Relaxed structures: Fm-3m PbTe(100) on P-4m2 InGaSb2(100) [zincblende (110)]

4 cells of PbTe(100) on 3 of InGaSb2(100), with [001] along [001]; the film is strained by +2.5% and −1.8% in the plane and +0.2% along its normal. The learned potential PET-MAD placed the film on the substrate, for up to three pairs of terminations. DFT then relaxed up to 6 Å on each side of the interface, with the rest of the substrate held and the rest of the film rigid, and the same atoms of each slab alone.

The strained slab of Fm-3m PbTe(100) alone (28 Pb and 28 Te atoms), relaxed in r2SCAN+rVV10:
56
Lattice="0 6.3882 0 -13.3339 0 0 0 0 33.6" pbc="T T F"
Te -7.705 0.609 7.031
Te -1.038 0.609 7.034
Te -11.037 3.805 7.034
Te -4.372 3.802 7.033
Pb -11.246 0.613 7.178
Pb -4.581 0.611 7.18
Pb -7.909 3.809 7.179
Pb -1.245 3.808 7.179
Pb -7.747 0.605 10.168
Pb -1.08 0.606 10.17
Pb -11.077 3.8 10.167
Pb -4.41 3.8 10.168
Te -1.061 3.797 10.25
Te -11.062 0.603 10.252
Te -4.396 0.602 10.252
Te -7.727 3.796 10.252
Pb -11.115 0.609 13.539
Te -7.782 0.609 13.539
Pb -4.449 0.609 13.539
Te -1.115 0.609 13.539
Te -11.115 3.803 13.539
Pb -7.782 3.803 13.539
Te -4.449 3.803 13.539
Pb -1.115 3.803 13.539
Te -11.115 0.609 16.798
Pb -7.782 0.609 16.798
Te -4.449 0.609 16.798
Pb -1.115 0.609 16.798
Pb -11.115 3.803 16.798
Te -7.782 3.803 16.798
Pb -4.449 3.803 16.798
Te -1.115 3.803 16.798
Pb -11.115 0.609 20.058
Te -7.782 0.609 20.058
Pb -4.449 0.609 20.058
Te -1.115 0.609 20.058
Te -11.115 3.803 20.058
Pb -7.782 3.803 20.058
Te -4.449 3.803 20.058
Pb -1.115 3.803 20.058
Te -11.113 0.601 23.347
Te -4.446 0.601 23.347
Te -7.78 3.796 23.347
Te -1.113 3.796 23.347
Pb -7.767 0.605 23.448
Pb -1.1 0.605 23.448
Pb -11.101 3.799 23.448
Pb -4.434 3.799 23.448
Pb -11.115 0.614 26.416
Pb -4.448 0.614 26.416
Pb -7.781 3.808 26.416
Pb -1.114 3.808 26.416
Te -7.781 0.607 26.569
Te -1.113 0.607 26.569
Te -11.114 3.801 26.569
Te -4.447 3.801 26.569

The interface (15 Ga, 15 In, 28 Pb, 30 Sb and 28 Te atoms), relaxed in r2SCAN+rVV10:
116
Lattice="0 6.3882 0 -13.3339 0 0 0 0 56" pbc="T T F"
Sb -11.119 4.46 6.66
Sb -6.674 4.46 6.66
Sb -2.229 4.46 6.66
In -8.896 5.939 7.411
In -4.452 5.939 7.411
In -0.007 5.939 7.411
Ga -11.106 3.246 9.043
Ga -6.662 3.246 9.043
Ga -2.217 3.246 9.043
Sb -13.331 1.752 9.103
Sb -8.886 1.752 9.103
Sb -4.441 1.752 9.103
In -8.889 0 11.32
In -4.445 0 11.32
In 0 0 11.32
Sb -11.112 4.681 11.32
Sb -6.667 4.681 11.32
Sb -2.222 4.681 11.32
Sb -8.889 1.708 13.543
Sb -4.445 1.708 13.543
Sb 0 1.708 13.543
Ga -11.112 3.194 13.543
Ga -6.667 3.194 13.543
Ga -2.222 3.194 13.543
In -8.889 0 15.765
In -4.445 0 15.765
In 0 0 15.765
Sb -11.112 4.681 15.765
Sb -6.667 4.681 15.765
Sb -2.222 4.681 15.765
Sb -8.889 1.708 17.987
Sb -4.445 1.708 17.987
Sb 0 1.708 17.987
Ga -11.112 3.194 17.987
Ga -6.667 3.194 17.987
Ga -2.222 3.194 17.987
In -8.889 0 20.21
In -4.445 0 20.21
In 0 0 20.21
Sb -11.112 4.681 20.21
Sb -6.667 4.681 20.21
Sb -2.222 4.681 20.21
Sb -13.329 1.706 22.429
Sb -4.467 1.711 22.423
Ga -11.099 3.2 22.442
Ga -6.703 3.194 22.433
Ga -2.228 3.161 22.386
Sb -8.902 1.687 22.481
Sb -2.243 4.558 24.611
Sb -6.71 4.728 24.64
In -4.411 6.31 24.573
In -0.079 6.316 24.592
Sb -11.109 4.735 24.654
In -8.907 0.087 24.815
Ga -11.425 3.186 26.791
Ga -6.388 3.172 26.766
Sb -4.394 1.486 26.854
Sb -0.106 1.519 26.858
Ga -2.257 3.188 26.919
Sb -8.905 2.049 26.962
Te -12.092 4.162 29.305
Te -5.714 4.171 29.287
Te -8.879 0.941 29.591
Pb -2.475 4.083 29.562
Pb -12.475 0.907 29.691
Pb -5.411 0.901 29.696
Pb -8.994 4.115 29.926
Te -2.251 0.935 30.044
Te -8.966 4.177 33.009
Pb -2.249 0.935 33.077
Te -12.258 0.959 33.142
Te -5.644 0.96 33.136
Pb -8.925 0.999 33.189
Pb -12.364 4.136 33.171
Pb -5.499 4.138 33.165
Te -2.282 4.139 33.203
Pb -12.281 0.964 36.332
Te -8.948 0.964 36.332
Pb -5.614 0.964 36.332
Te -2.281 0.964 36.332
Te -12.281 4.158 36.332
Pb -8.948 4.158 36.332
Te -5.614 4.158 36.332
Pb -2.281 4.158 36.332
Te -12.281 0.964 39.592
Pb -8.948 0.964 39.592
Te -5.614 0.964 39.592
Pb -2.281 0.964 39.592
Pb -12.281 4.158 39.592
Te -8.948 4.158 39.592
Pb -5.614 4.158 39.592
Te -2.281 4.158 39.592
Pb -12.281 0.964 42.851
Te -8.948 0.964 42.851
Pb -5.614 0.964 42.851
Te -2.281 0.964 42.851
Te -12.281 4.158 42.851
Pb -8.948 4.158 42.851
Te -5.614 4.158 42.851
Pb -2.281 4.158 42.851
Te -12.279 0.956 46.14
Te -5.612 0.956 46.14
Te -8.945 4.15 46.14
Te -2.279 4.15 46.14
Pb -8.933 0.959 46.241
Pb -2.266 0.959 46.241
Pb -12.266 4.153 46.241
Pb -5.599 4.153 46.241
Pb -12.28 0.968 49.21
Pb -5.614 0.968 49.21
Pb -8.947 4.162 49.21
Pb -2.28 4.162 49.21
Te -8.946 0.961 49.362
Te -2.279 0.961 49.362
Te -12.28 4.155 49.362
Te -5.613 4.155 49.362
